Relaxed structures from a DFT study of one Au atom on free-standing monolayer 1H-MoS2 with two neighbouring empty S columns

They can include metastable forms and reference structures, such as a clean host or a free molecule. Learned potentials proposed many of the starting structures, and made any amorphous part.

A slab (AuMo27S50, net moment 1 μB), relaxed in r2SCAN+rVV10:
78
Lattice="14.2758 8.2421 0 -14.2758 8.2421 0 0 0 17" pbc="T T F"
S 2.179 1.267 6.7
S -2.327 4.018 6.711
S 0.746 3.996 6.71
S -5.545 4.113 6.682
S 3.938 4.089 6.669
S 7.149 4.132 6.658
S -3.961 6.844 6.676
S -0.792 6.829 6.691
S 2.37 6.843 6.674
S -10.473 6.905 6.695
S -7.182 6.871 6.667
S 5.565 6.877 6.668
S 8.81 6.903 6.686
S -8.774 9.609 6.661
S -5.553 9.614 6.658
S -2.359 9.624 6.666
S 0.795 9.621 6.673
S 3.949 9.641 6.672
S 7.166 9.626 6.677
S 10.45 9.62 6.706
S -3.921 12.393 6.664
S 5.511 12.385 6.679
S -0.731 12.461 6.671
S 2.288 12.469 6.69
S -2.138 15.219 6.693
Mo -7.159 5.041 8.225
Mo -3.956 5.01 8.24
Mo 2.366 5.001 8.234
Mo 5.548 5.029 8.211
Mo -8.787 7.793 8.219
Mo -5.568 7.777 8.215
Mo -2.377 7.781 8.227
Mo 0.793 7.776 8.229
Mo 3.963 7.789 8.219
Mo 7.172 7.79 8.222
Mo -10.366 10.496 8.222
Mo -7.154 10.531 8.205
Mo -3.954 10.543 8.21
Mo 5.547 10.544 8.224
Mo 8.76 10.528 8.238
Mo -0.773 10.56 8.222
Mo 2.351 10.568 8.227
Mo -5.519 13.292 8.213
Mo -2.324 13.318 8.231
Mo 3.899 13.317 8.234
Mo 0.742 13.466 8.245
Mo -2.271 2.224 8.289
Mo 0.697 2.214 8.299
Mo -0.787 4.986 8.261
Mo -12.096 7.728 8.258
Mo 10.427 7.812 8.255
Mo -0.637 15.868 8.323
S -5.563 4.121 9.782
S -2.365 4.06 9.809
S 0.792 4.054 9.815
S 3.961 4.093 9.767
S -10.444 6.899 9.783
S -7.179 6.879 9.769
S -3.974 6.864 9.776
S -0.794 6.86 9.789
S 2.383 6.854 9.777
S 5.563 6.868 9.764
S 8.782 6.88 9.772
S -11.986 9.535 9.807
S -8.756 9.618 9.762
S -5.558 9.62 9.757
S -2.369 9.633 9.771
S 0.792 9.624 9.778
S 3.951 9.635 9.773
S 7.15 9.62 9.777
S 10.383 9.615 9.81
S -7.128 12.367 9.757
S -3.937 12.375 9.765
S -0.741 12.438 9.785
S 5.516 12.382 9.774
S 2.294 12.46 9.783
S -2.209 15.12 9.852
Au -0.768 1.217 10.342

A slab (AuMo27S50, net moment 1 μB), relaxed in r2SCAN+rVV10:
78
Lattice="14.2758 8.2421 0 -14.2758 8.2421 0 0 0 17" pbc="T T F"
S -2.333 3.989 6.691
S 0.744 3.961 6.698
S -5.547 4.12 6.674
S 3.935 4.081 6.663
S -3.952 6.841 6.674
S -0.794 6.822 6.681
S 2.359 6.829 6.67
S -10.443 6.89 6.712
S -7.165 6.873 6.676
S 5.549 6.867 6.66
S 8.771 6.892 6.665
S 12.109 7.022 6.692
S -12.09 9.496 6.702
S -8.766 9.608 6.67
S -5.538 9.623 6.67
S -2.357 9.634 6.679
S 0.79 9.625 6.684
S 3.947 9.631 6.677
S 7.155 9.629 6.668
S 10.425 9.621 6.672
S -7.123 12.367 6.66
S -3.892 12.419 6.688
S 5.518 12.384 6.693
S -0.72 12.481 6.707
S 2.316 12.458 6.713
Mo -2.243 2.152 8.246
Mo 3.906 2.258 8.224
Mo -7.145 5.04 8.231
Mo -3.948 4.994 8.229
Mo -0.793 4.96 8.236
Mo 2.355 4.978 8.221
Mo 5.543 5.023 8.207
Mo 8.752 5.059 8.215
Mo -8.762 7.79 8.235
Mo -5.549 7.779 8.221
Mo -2.371 7.774 8.226
Mo 0.787 7.763 8.227
Mo 3.951 7.773 8.217
Mo 7.153 7.788 8.212
Mo 10.371 7.812 8.232
Mo -7.146 10.532 8.213
Mo 5.55 10.535 8.228
Mo 8.758 10.534 8.223
Mo -3.943 10.558 8.224
Mo -0.777 10.564 8.24
Mo 2.361 10.552 8.241
Mo 0.645 2.144 8.261
Mo -12.012 7.74 8.301
Mo 13.422 7.998 8.321
Mo 3.924 13.309 8.263
Mo -2.297 13.366 8.257
Mo 0.79 13.404 8.29
S 2.264 1.336 9.81
S -2.338 3.999 9.784
S 0.752 3.99 9.785
S -5.545 4.115 9.779
S 3.952 4.092 9.764
S 7.146 4.127 9.759
S -3.956 6.846 9.775
S -0.795 6.829 9.776
S 2.368 6.827 9.772
S -10.369 6.901 9.816
S -7.149 6.879 9.778
S 5.552 6.86 9.759
S 8.748 6.887 9.766
S -8.751 9.625 9.769
S -5.546 9.626 9.766
S -2.37 9.624 9.779
S 0.788 9.605 9.784
S 3.958 9.61 9.778
S 7.158 9.616 9.772
S 10.401 9.623 9.786
S -3.927 12.407 9.774
S -0.757 12.428 9.811
S 2.334 12.405 9.81
S 5.544 12.367 9.79
S 11.989 7.011 9.853
Au 0.665 15.212 10.34
